Relaxed structures from a DFT study of C on Al's site next to C on Al's site in Al2O3 (R-3c)

They can include metastable forms, forms that only their symmetry keeps from distorting, and reference structures, such as a clean host or a free molecule. Many lattices were held, and may come from another functional. Learned potentials proposed many of the starting structures, and made any amorphous part.

A supercell with the defect (30 Al, 2 C and 48 O atoms, charge -4), relaxed in r2SCAN:
80
Lattice="4.7596 8.2438 0 9.5191 0 0 4.7596 -2.7479 -8.6642" pbc="T T T"
Al 14.268 0.017 -8.591
Al 11.903 4.126 -8.451
Al 9.463 0.02 -8.439
Al 16.665 4.081 -8.401
O 5.646 -1.391 -7.606
O 10.409 -1.355 -7.564
O 12.625 -0.142 -7.594
O 10.239 1.474 -7.571
O 10.241 3.981 -7.565
O 15 4.002 -7.564
O 12.647 5.607 -7.561
O 7.894 -0.121 -7.515
O 14.971 1.498 -7.528
O 8.043 2.722 -7.524
O 12.795 2.776 -7.531
O 17.361 5.59 -7.536
Al 11.898 1.361 -6.762
Al 7.115 1.355 -6.733
Al 9.53 5.483 -6.747
Al 14.276 5.492 -6.734
Al 7.137 -1.368 -6.315
Al 11.939 -1.392 -6.251
Al 14.276 2.756 -6.273
Al 9.51 2.727 -6.231
O 11.238 0.12 -5.457
O 10.99 5.518 -5.472
O 15.751 5.463 -5.485
O 4.055 -1.493 -5.409
O 8.776 -1.476 -5.429
O 6.416 0.1 -5.399
O 8.559 1.349 -5.428
O 13.401 1.362 -5.426
O 11.195 2.627 -5.412
O 6.381 2.65 -5.437
O 8.798 4.238 -5.414
O 13.546 4.255 -5.436
Al 9.626 -0.083 -4.613
Al 4.803 -0.034 -4.539
Al 7.13 4.142 -4.541
Al 11.888 4.183 -4.544
Al 7.119 1.478 -4.096
Al 12.093 1.452 -4.113
Al 14.265 5.478 -4.092
Al 9.534 5.473 -4.035
O 15.099 6.865 -3.45
O 3.366 -0.043 -3.28
O 5.446 1.291 -3.258
O 7.695 2.944 -3.307
O 12.783 2.99 -3.321
O 5.648 4.17 -3.256
O 10.548 4.236 -3.306
O 12.659 5.484 -3.278
O 7.882 5.425 -3.238
O 10.298 6.996 -3.233
C 9.849 1.046 -3.103
O 7.804 0.192 -2.983
O 10.996 1.617 -2.812
Al 4.795 2.81 -2.394
Al 7 6.922 -2.397
C 8.853 0.887 -2.284
Al 11.947 6.837 -2.289
Al 7.265 4.084 -1.95
Al 4.731 -0.025 -1.92
Al 11.741 4.026 -1.942
O 8.591 1.408 -1.054
O 4.017 1.491 -1.09
O 6.188 2.75 -1.069
O 4.006 4.005 -1.071
O 6.404 5.567 -1.089
O 11.12 5.57 -1.067
O 8.64 6.838 -1.06
O 1.775 -0.198 -1.022
O 6.312 -0.133 -0.984
O 13.237 6.773 -0.994
O 8.725 4.065 -0.946
O 11.068 2.854 -0.81
Al 2.316 1.329 -0.339
Al 4.743 5.523 -0.285
Al 7.032 1.348 -0.191
Al 9.507 5.482 -0.227

A supercell with the defect (30 Al, 2 C and 48 O atoms, charge -4), relaxed in HSE06:
80
Lattice="4.7596 8.2438 0 9.5191 0 0 4.7596 -2.7479 -8.6642" pbc="T T T"
Al 14.268 0.016 -8.592
Al 11.905 4.126 -8.45
Al 9.463 0.021 -8.438
Al 16.666 4.081 -8.398
O 5.647 -1.392 -7.608
O 10.41 -1.354 -7.564
O 12.626 -0.142 -7.595
O 10.239 1.475 -7.57
O 10.241 3.982 -7.566
O 15 4 -7.563
O 12.649 5.607 -7.561
O 7.894 -0.12 -7.515
O 14.972 1.497 -7.528
O 8.044 2.722 -7.524
O 12.796 2.775 -7.531
O 17.362 5.591 -7.536
Al 11.898 1.362 -6.764
Al 7.116 1.356 -6.734
Al 9.531 5.483 -6.748
Al 14.277 5.493 -6.735
Al 7.139 -1.367 -6.315
Al 11.941 -1.392 -6.25
Al 14.276 2.756 -6.272
Al 9.511 2.728 -6.231
O 11.241 0.12 -5.458
O 10.991 5.52 -5.473
O 15.753 5.462 -5.487
O 4.057 -1.492 -5.408
O 8.777 -1.475 -5.429
O 6.417 0.1 -5.398
O 8.558 1.351 -5.428
O 13.401 1.363 -5.425
O 11.196 2.628 -5.413
O 6.38 2.65 -5.437
O 8.8 4.239 -5.414
O 13.547 4.255 -5.435
Al 9.629 -0.084 -4.618
Al 4.804 -0.033 -4.538
Al 7.131 4.142 -4.543
Al 11.888 4.186 -4.546
Al 7.119 1.479 -4.094
Al 12.095 1.454 -4.11
Al 14.266 5.478 -4.09
Al 9.535 5.475 -4.034
O 15.105 6.863 -3.454
O 3.367 -0.042 -3.278
O 5.445 1.292 -3.257
O 7.693 2.946 -3.308
O 12.779 2.99 -3.315
O 5.648 4.17 -3.256
O 10.552 4.241 -3.308
O 12.661 5.487 -3.279
O 7.884 5.425 -3.239
O 10.298 6.997 -3.232
C 9.84 1.037 -3.101
O 7.8 0.198 -2.971
O 10.982 1.613 -2.824
Al 4.796 2.811 -2.394
Al 7.001 6.921 -2.398
C 8.84 0.888 -2.288
Al 11.945 6.835 -2.287
Al 4.731 -0.026 -1.918
Al 11.739 4.023 -1.943
Al 7.266 4.084 -1.949
O 8.587 1.407 -1.061
O 4.018 1.491 -1.088
O 6.187 2.751 -1.069
O 4.006 4.004 -1.07
O 6.404 5.567 -1.089
O 11.119 5.567 -1.067
O 8.641 6.836 -1.06
O 1.781 -0.2 -1.022
O 6.309 -0.136 -0.98
O 13.233 6.771 -0.992
O 8.726 4.064 -0.945
O 11.067 2.849 -0.812
Al 2.318 1.328 -0.341
Al 4.743 5.522 -0.287
Al 7.032 1.348 -0.193
Al 9.508 5.481 -0.228

A supercell with the defect (30 Al, 2 C and 48 O atoms, charge -4), relaxed in PBEsol:
80
Lattice="4.7596 8.2438 0 9.5191 0 0 4.7596 -2.7479 -8.6642" pbc="T T T"
Al 14.266 0.019 -8.582
Al 9.462 0.02 -8.438
Al 11.9 4.126 -8.448
Al 16.665 4.081 -8.402
O 5.644 -1.388 -7.609
O 10.409 -1.352 -7.562
O 12.626 -0.146 -7.594
O 10.238 1.475 -7.572
O 10.241 3.978 -7.561
O 14.998 4.003 -7.568
O 12.643 5.609 -7.568
O 7.897 -0.123 -7.513
O 14.963 1.5 -7.523
O 8.046 2.72 -7.529
O 12.794 2.778 -7.531
O 17.355 5.59 -7.536
Al 11.899 1.36 -6.766
Al 9.526 5.482 -6.751
Al 7.113 1.353 -6.742
Al 14.273 5.495 -6.739
Al 7.136 -1.369 -6.319
Al 14.273 2.758 -6.269
Al 11.934 -1.392 -6.244
Al 9.51 2.725 -6.229
O 11.238 0.121 -5.453
O 10.987 5.517 -5.471
O 15.746 5.46 -5.484
O 4.055 -1.496 -5.41
O 8.773 -1.477 -5.425
O 6.418 0.101 -5.4
O 8.559 1.346 -5.425
O 13.398 1.359 -5.429
O 11.193 2.622 -5.408
O 6.383 2.652 -5.439
O 8.797 4.239 -5.416
O 13.543 4.257 -5.439
Al 9.619 -0.074 -4.602
Al 4.801 -0.033 -4.546
Al 7.132 4.142 -4.542
Al 11.885 4.179 -4.549
Al 12.08 1.445 -4.11
Al 7.121 1.479 -4.1
Al 14.263 5.477 -4.093
Al 9.536 5.472 -4.034
O 15.091 6.869 -3.444
O 3.362 -0.049 -3.283
O 5.449 1.286 -3.26
O 7.71 2.941 -3.304
O 12.789 2.991 -3.332
O 5.656 4.169 -3.254
O 10.54 4.222 -3.305
O 12.654 5.475 -3.273
O 7.88 5.427 -3.24
O 10.302 6.997 -3.236
C 9.874 1.059 -3.089
O 7.825 0.193 -2.988
O 11.019 1.625 -2.766
Al 4.797 2.806 -2.398
Al 6.999 6.918 -2.397
C 8.858 0.89 -2.282
Al 11.948 6.839 -2.292
Al 4.731 -0.026 -1.923
Al 11.748 4.029 -1.948
Al 7.263 4.082 -1.949
O 8.6 1.402 -1.052
O 4.017 1.492 -1.096
O 6.189 2.749 -1.069
O 4.006 4.005 -1.077
O 6.406 5.562 -1.088
O 11.123 5.575 -1.068
O 8.633 6.838 -1.067
O 1.754 -0.206 -1.022
O 6.314 -0.134 -0.989
O 13.245 6.788 -0.999
O 8.727 4.06 -0.949
O 11.073 2.878 -0.79
Al 2.307 1.331 -0.362
Al 4.743 5.523 -0.289
Al 7.034 1.347 -0.191
Al 9.506 5.483 -0.23

A supercell with the defect (30 Al, 2 C and 48 O atoms, charge -4), relaxed in RPBE:
80
Lattice="4.7596 8.2438 0 9.5191 0 0 4.7596 -2.7479 -8.6642" pbc="T T T"
Al 14.268 0.021 -8.582
Al 9.461 0.02 -8.438
Al 11.898 4.127 -8.448
Al 16.669 4.081 -8.404
O 5.639 -1.388 -7.609
O 10.405 -1.352 -7.563
O 12.629 -0.14 -7.595
O 10.24 1.471 -7.572
O 10.242 3.981 -7.561
O 15.001 4.007 -7.568
O 12.645 5.606 -7.569
O 7.9 -0.119 -7.512
O 14.964 1.497 -7.521
O 8.042 2.72 -7.53
O 12.789 2.778 -7.532
O 17.358 5.587 -7.537
Al 11.898 1.36 -6.765
Al 7.113 1.353 -6.741
Al 9.526 5.482 -6.75
Al 14.272 5.495 -6.738
Al 7.136 -1.369 -6.32
Al 14.273 2.759 -6.268
Al 11.934 -1.391 -6.244
Al 9.509 2.725 -6.228
O 11.233 0.117 -5.45
O 10.99 5.516 -5.47
O 15.75 5.463 -5.481
O 4.053 -1.492 -5.41
O 8.768 -1.473 -5.422
O 6.417 0.098 -5.4
O 8.564 1.347 -5.422
O 13.4 1.358 -5.429
O 11.187 2.624 -5.405
O 6.381 2.656 -5.436
O 8.795 4.236 -5.415
O 13.539 4.254 -5.44
Al 9.613 -0.074 -4.596
Al 4.802 -0.033 -4.546
Al 7.134 4.143 -4.541
Al 11.881 4.177 -4.547
Al 12.077 1.443 -4.111
Al 7.125 1.481 -4.099
Al 14.262 5.476 -4.092
Al 9.536 5.471 -4.032
O 15.081 6.869 -3.432
O 3.357 -0.05 -3.282
O 5.454 1.289 -3.258
O 7.725 2.941 -3.304
O 12.794 2.989 -3.335
O 5.655 4.168 -3.254
O 10.529 4.213 -3.301
O 12.652 5.475 -3.272
O 7.882 5.434 -3.239
O 10.304 6.992 -3.235
C 9.875 1.065 -3.095
O 7.832 0.181 -3.004
O 11.02 1.635 -2.763
Al 4.799 2.806 -2.397
Al 6.995 6.919 -2.395
C 8.866 0.889 -2.285
Al 11.951 6.838 -2.292
Al 7.266 4.082 -1.95
Al 4.731 -0.026 -1.924
Al 11.747 4.028 -1.949
O 4.014 1.488 -1.096
O 6.195 2.749 -1.071
O 4.004 4.008 -1.078
O 6.405 5.556 -1.088
O 11.124 5.573 -1.068
O 8.634 6.84 -1.066
O 1.74 -0.206 -1.021
O 6.314 -0.129 -0.993
O 8.606 1.397 -1.05
O 8.734 4.061 -0.957
O 13.255 6.793 -1.002
O 11.076 2.88 -0.788
Al 2.304 1.329 -0.364
Al 4.744 5.524 -0.291
Al 7.036 1.348 -0.192
Al 9.507 5.483 -0.231
